Relaxed surfaces of Cs2PdI2Cl4 (I4/mmm)

Miller indices refer to the conventional cell with roughly a = 8.1 Å, c = 9.0 Å. A slab's termination, or an adsorbate's site, needn't be the most stable one. Unless it was free, the lattice is the bulk crystal's, which may come from another functional.

A (101) slab (12 Cl, 6 Cs, 6 I and 3 Pd atoms), relaxed in r2SCAN with the first 13 atoms held:
27
Lattice="7.3324 0 0 2.7174 6.8103 0 0 0 33.976" pbc="T T F"
I 1.036 0.702 13.687
Cs 5.564 3.77 14.24
Cl 4.674 0.178 14.547
Cl 1.898 4.275 14.547
Pd 9.23 6.255 15.752
Cl 6.513 1.424 16.957
Cl 3.737 5.521 16.957
Cs 2.846 1.929 17.265
I 7.374 4.997 17.818
I 5.651 3.829 19.736
Cs 0.129 0.087 20.29
Cl 3.795 0.592 20.597
Cl 1.956 3.306 20.597
Cs 1.078 0.73 8.435
Cl 4.614 1.095 8.473
Cl 2.726 3.88 8.473
Pd 4.538 3.075 9.705
Cl 6.439 2.406 10.844
Cl 4.621 5.088 10.844
Cs 8.305 5.628 11.281
I 2.791 1.891 11.754
Pd 3.816 2.586 21.785
Cl 5.675 1.835 22.953
Cl 3.808 4.59 22.953
Cs 7.366 4.992 23.229
I 2.151 1.458 24.045
I 0.495 0.336 25.941

A (100) slab (12 Cl, 6 Cs, 6 I and 3 Pd atoms), relaxed in r2SCAN:
27
Lattice="8.2267 0 0 0 8.9275 0 0 0 27.8847" pbc="T T F"
Cl 1.685 0 8.331
Cl 6.542 0 8.331
I 0 3.069 9.381
I 0 5.858 9.381
Pd 0 0 9.928
Cs 4.113 2.098 10.01
Cs 4.113 6.83 10.01
Cl 1.632 0 11.58
Cl 6.595 0 11.58
Cl 2.473 4.464 12.294
Cl 5.754 4.464 12.294
I 4.113 1.388 13.942
Cs 0 2.239 13.942
Pd 4.113 4.464 13.942
Cs 0 6.688 13.942
I 4.113 7.54 13.942
Cl 2.473 4.464 15.59
Cl 5.754 4.464 15.59
Cl 1.632 0 16.304
Cl 6.595 0 16.304
Cs 4.113 2.098 17.875
Cs 4.113 6.83 17.875
Pd 0 0 17.957
I 0 3.069 18.504
I 0 5.858 18.504
Cl 1.685 0 19.553
Cl 6.542 0 19.553

A (101) slab (24 Cl, 12 Cs, 12 I and 6 Pd atoms), relaxed in r2SCAN with the first 26 atoms held:
54
Lattice="7.3324 0 0 1.8976 13.6206 0 0 0 34.5293" pbc="T T F"
I 5.651 6.108 14.24
I 2.934 12.919 14.24
Cs 2.846 3.04 14.793
Cs 7.461 9.85 14.793
Cl 6.513 2.535 15.1
Cl 1.956 6.632 15.1
Cl 3.795 9.346 15.1
Cl 6.571 13.442 15.1
Pd 6.513 0.556 16.305
Pd 3.795 7.366 16.305
Cl 1.019 1.289 17.511
Cl 3.795 5.386 17.511
Cl 5.634 8.1 17.511
Cl 8.41 12.196 17.511
Cs 7.461 4.881 17.818
Cs 4.744 11.692 17.818
I 4.657 1.813 18.371
I 1.94 8.623 18.371
I 2.934 2.981 20.29
I 7.549 9.791 20.29
Cs 4.744 6.723 20.843
Cs 2.027 13.533 20.843
Cl 6.571 3.505 21.15
Cl 1.078 6.218 21.15
Cl 3.854 10.315 21.15
Cl 5.693 13.029 21.15
I 3.605 2.592 8.339
Cs 3.071 12.981 8.93
Cs 5.608 6.013 8.959
Cl 6.541 12.464 9.048
Cl 7.345 2.956 9.082
Cl 1.86 5.768 9.11
Cl 4.62 9.727 9.072
Pd 1.883 3.721 10.254
Pd 6.439 10.514 10.3
Cl 6.507 8.501 11.447
Cl 8.352 11.19 11.418
Cl 1.861 1.75 11.503
Cl 3.685 4.478 11.538
Cs 5.519 1.196 11.732
Cs 2.855 8.032 11.825
I 7.441 4.88 12.288
I 4.709 11.713 12.3
Pd 1.074 4.247 22.391
Pd 5.699 11.041 22.352
Cl 1.129 2.201 23.497
Cl 2.987 4.976 23.509
Cl 5.676 9.035 23.523
Cl 7.557 11.791 23.522
Cs 4.697 1.835 23.796
Cs 1.857 8.63 23.755
I 6.743 5.345 24.316
I 4.028 12.189 24.583
I 2.367 13.3 26.491

A (213) slab (20 Cl, 10 Cs, 10 I and 5 Pd atoms), relaxed in r2SCAN with the first 19 atoms held:
45
Lattice="7.3324 0 0 -2.7174 17.8071 0 0 0 29.2751" pbc="T T F"
Cl -0.82 5.542 12.348
Cs 2.846 4.963 12.465
Cl 1.956 13.938 12.817
Cl 1.019 8.094 13.269
Cs 0.129 17.069 13.622
Cl 3.795 16.491 13.739
I 5.651 2.336 14.144
Pd 3.795 14.219 14.2
I 4.657 8.295 14.257
Cl 3.795 11.947 14.661
Cs 0.129 11.368 14.779
Cl 1.956 2.536 15.131
Cl -1.698 14.5 15.583
Cs 0.129 5.668 15.936
Cl 3.795 5.089 16.053
Pd 3.795 2.817 16.514
I 2.934 8.741 16.458
I 1.94 14.7 16.57
Cl 3.795 0.545 16.975
Cl 0.026 1.325 8.264
Cl 1.955 3.876 9.161
Cs 5.739 4.263 9.189
I -0.201 13.37 9.542
Pd 1.866 1.597 9.654
Cl -0.764 17.12 10.027
Cs 2.991 16.71 10.172
Cl 4.689 7.486 10.454
Cl 3.792 1.818 10.923
Cl -0.757 10.077 11.406
Cs 2.994 10.396 11.446
I -1.841 13.773 11.723
I 0.122 1.931 11.946
Pd -0.847 7.818 11.918
Cs 0.023 0.204 17.041
Cl -0.791 8.883 17.455
Cl 5.647 3.142 17.879
Cl 1.048 11.413 18.33
Cs 4.625 11.772 18.251
Pd 1.13 9.126 18.73
I 0.409 15.129 18.816
I 2.141 3.069 19.018
Cl 1.047 6.861 19.221
Cs 4.605 6.409 19.307
Cl 2.967 9.396 20.128
I 0.483 3.45 21.196

A (301) slab (16 Cl, 8 Cs, 8 I and 4 Pd atoms), relaxed in r2SCAN with the first 13 atoms held:
36
Lattice="8.2267 0 0 4.1133 14.0087 0 0 0 27.5371" pbc="T T F"
Cs 4.113 3.985 11.723
Pd 8.227 6.118 12.378
Cs 4.113 8.252 13.033
I 8.227 9.032 13.273
Cl 2.474 1.125 13.433
Cl 5.752 1.125 13.433
Cl 6.588 5.637 13.945
Cl 9.866 5.637 13.945
I 8.227 11.738 14.104
Cs 4.113 12.519 14.344
Pd 4.113 0.644 14.999
Cs 8.227 2.777 15.655
I 4.113 3.558 15.895
Cl 5.797 11.83 8.233
Cl 10.657 11.83 8.233
Cs 8.227 9.318 9.288
Pd 4.113 11.527 9.791
I 8.227 0.322 10.418
Cs 8.227 13.401 10.545
Cl 6.547 6.591 10.824
Cl 9.907 6.591 10.824
I 8.227 3.102 11.124
Cl 5.742 11.008 11.364
Cl 10.711 11.008 11.364
Cl 5.746 9.748 16.01
Cl 10.708 9.748 16.01
Cl 2.448 0.161 16.54
Cl 5.779 0.161 16.54
Cs 8.227 7.348 16.817
I 4.113 6.195 16.93
Pd 4.113 9.232 17.583
Cs 8.227 11.488 18.177
I 4.113 11.974 18.781
Cl 5.795 8.734 19.094
Cl 10.658 8.734 19.094
I 8.227 0.611 19.612

A (101) slab (24 Cl, 12 Cs, 12 I and 6 Pd atoms), relaxed in r2SCAN:
54
Lattice="8.2267 0 0 0 12.14 0 0 0 36.4476" pbc="T T F"
I 0 2.583 8.003
I 0 4.572 9.939
Cs 4.113 4.684 10.745
Cs 0 10.893 10.842
Cl 2.451 1.54 10.984
Cl 5.776 1.54 10.984
Cl 1.683 7.755 10.96
Cl 6.544 7.755 10.96
Pd 0 6.603 12.09
Pd 4.113 0.516 12.237
Cl 1.627 5.449 13.274
Cl 6.6 5.449 13.274
Cl 2.482 11.471 13.378
Cl 5.745 11.471 13.378
Cs 0 2.138 13.658
Cs 4.113 8.149 13.723
I 4.113 2.638 14.167
I 0 8.83 14.313
I 4.113 4.77 16.084
I 0 10.943 16.225
Cs 0 5.402 16.711
Cs 4.113 11.479 16.713
Cl 1.64 2.102 17.002
Cl 6.586 2.102 17.002
Cl 2.472 8.162 17.028
Cl 5.754 8.162 17.028
Pd 0 0.972 18.189
Pd 4.113 7.078 18.258
Cl 2.473 5.948 19.446
Cl 5.754 5.948 19.446
Cl 1.641 12.028 19.419
Cl 6.586 12.028 19.419
Cs 4.113 2.649 19.736
Cs 0 8.712 19.735
I 4.113 9.248 20.222
I 0 3.281 20.364
I 4.113 11.36 22.135
I 0 5.413 22.281
Cs 0 12.041 22.725
Cs 4.113 5.913 22.79
Cl 1.631 8.719 23.07
Cl 6.595 8.719 23.07
Cl 2.487 2.601 23.174
Cl 5.74 2.601 23.174
Pd 0 7.534 24.21
Pd 4.113 1.448 24.358
Cl 2.43 0.296 25.488
Cl 5.796 0.296 25.488
Cl 1.662 6.511 25.464
Cl 6.564 6.511 25.464
Cs 4.113 9.298 25.606
Cs 0 3.366 25.703
I 4.113 3.478 26.508
I 4.113 5.467 28.444
